Relaxed crystal structures

TiTa4 (I4/m), relaxed in r2SCAN:
{"group": "I4/m", "cell": {"a": 7.354, "c": 3.303}, "sites": [["Ti", "2a", 0, 0, 0], ["Ta", "8h", 0.1962, 0.3967, 0]]}

TaV3Fe2B4 (Amm2), relaxed in r2SCAN:
{"group": "Amm2", "cell": {"a": 3.104, "b": 7.934, "c": 8.031}, "sites": [["Ta", "2b", 0.5, 0, 0.178], ["V", "2b", 0.5, 0, 0.8178], ["V", "4e", 0.5, 0.3228, 1.0002], ["Fe", "4d", 0, 0.2549, 0.2499], ["B", "2a", 0, 0, 0.3952], ["B", "2a", 0, 0, 0.6119], ["B", "4d", 0, 0.1141, 0.9902]]}

TaNb3Fe2B4 (Amm2), relaxed in r2SCAN:
{"group": "Amm2", "cell": {"a": 3.264, "b": 8.356, "c": 8.349}, "sites": [["Ta", "2b", 0.5, 0, 0.181], ["Nb", "2b", 0.5, 0, 0.8187], ["Nb", "4e", 0.5, 0.3189, -0.0005], ["Fe", "4d", 0, 0.2496, 0.2494], ["B", "2a", 0, 0, 0.3911], ["B", "2a", 0, 0, 0.6069], ["B", "4d", 0, 0.1075, 0.0006]]}

TaVNi2B6 (Amm2), relaxed in r2SCAN:
{"group": "Amm2", "cell": {"a": 3.113, "b": 3.314, "c": 17.054}, "sites": [["Ta", "2a", 0, 0, 0.425], ["V", "2b", 0.5, 0, 0.573], ["Ni", "2a", 0, 0, 0.2504], ["Ni", "2b", 0.5, 0, 0.7439], ["B", "2a", 0, 0, 0.027], ["B", "2a", 0, 0, 0.1277], ["B", "2a", 0, 0, 0.8227], ["B", "2b", 0.5, 0, 0.9775], ["B", "2b", 0.5, 0, 0.8712], ["B", "2b", 0.5, 0, 0.1731]]}

TaVNi2B6 (Amm2), relaxed in r2SCAN:
{"group": "Amm2", "cell": {"a": 3.012, "b": 3.125, "c": 17.708}, "sites": [["Ta", "2a", 0, 0, 0.425], ["V", "2b", 0.5, 0, 0.5727], ["Ni", "2b", 0.5, 0, 0.2911], ["Ni", "2a", 0, 0, 0.7034], ["B", "2a", 0, 0, 0.0262], ["B", "2a", 0, 0, 0.1237], ["B", "2a", 0, 0, 0.8196], ["B", "2b", 0.5, 0, 0.9766], ["B", "2b", 0.5, 0, 0.872], ["B", "2b", 0.5, 0, 0.1739]]}

TaMnCo2B6 (Amm2), relaxed in r2SCAN:
{"group": "Amm2", "cell": {"a": 3.017, "b": 3.124, "c": 17.567}, "sites": [["Ta", "2a", 0, 0, 0.424], ["Mn", "2b", 0.5, 0, 0.5754], ["Co", "2b", 0.5, 0, 0.2943], ["Co", "2a", 0, 0, 0.7044], ["B", "2a", 0, 0, 0.0271], ["B", "2a", 0, 0, 0.1263], ["B", "2a", 0, 0, 0.8175], ["B", "2b", 0.5, 0, 0.9762], ["B", "2b", 0.5, 0, 0.8708], ["B", "2b", 0.5, 0, 0.1792]]}

TaMnCo2B6 (Amm2), no spin, relaxed in r2SCAN:
{"group": "Amm2", "cell": {"a": 3, "b": 3.098, "c": 17.36}, "sites": [["Ta", "2a", 0, 0, 0.424], ["Mn", "2b", 0.5, 0, 0.5707], ["Co", "2b", 0.5, 0, 0.2909], ["Co", "2a", 0, 0, 0.6998], ["B", "2a", 0, 0, 0.0268], ["B", "2a", 0, 0, 0.1234], ["B", "2a", 0, 0, 0.8144], ["B", "2b", 0.5, 0, 0.9768], ["B", "2b", 0.5, 0, 0.8694], ["B", "2b", 0.5, 0, 0.1753]]}

TaV3Ru2B4 (Amm2), relaxed in r2SCAN:
{"group": "Amm2", "cell": {"a": 3.156, "b": 8.116, "c": 8.176}, "sites": [["Ta", "2b", 0.5, 0, 0.175], ["V", "2b", 0.5, 0, 0.8265], ["V", "4e", 0.5, 0.3292, 0.0023], ["Ru", "4d", 0, 0.2542, 0.2517], ["B", "2a", 0, 0, 0.3957], ["B", "2a", 0, 0, 0.6145], ["B", "4d", 0, 0.1162, 0.993]]}

TaV3Ru2B4 (Amm2), no spin, relaxed in r2SCAN:
{"group": "Amm2", "cell": {"a": 3.159, "b": 8.104, "c": 8.166}, "sites": [["Ta", "2b", 0.5, 0, 0.175], ["V", "2b", 0.5, 0, 0.8267], ["V", "4e", 0.5, 0.3299, 0.0029], ["Ru", "4d", 0, 0.2543, 0.2522], ["B", "2a", 0, 0, 0.3954], ["B", "2a", 0, 0, 0.6151], ["B", "4d", 0, 0.1167, 0.9931]]}
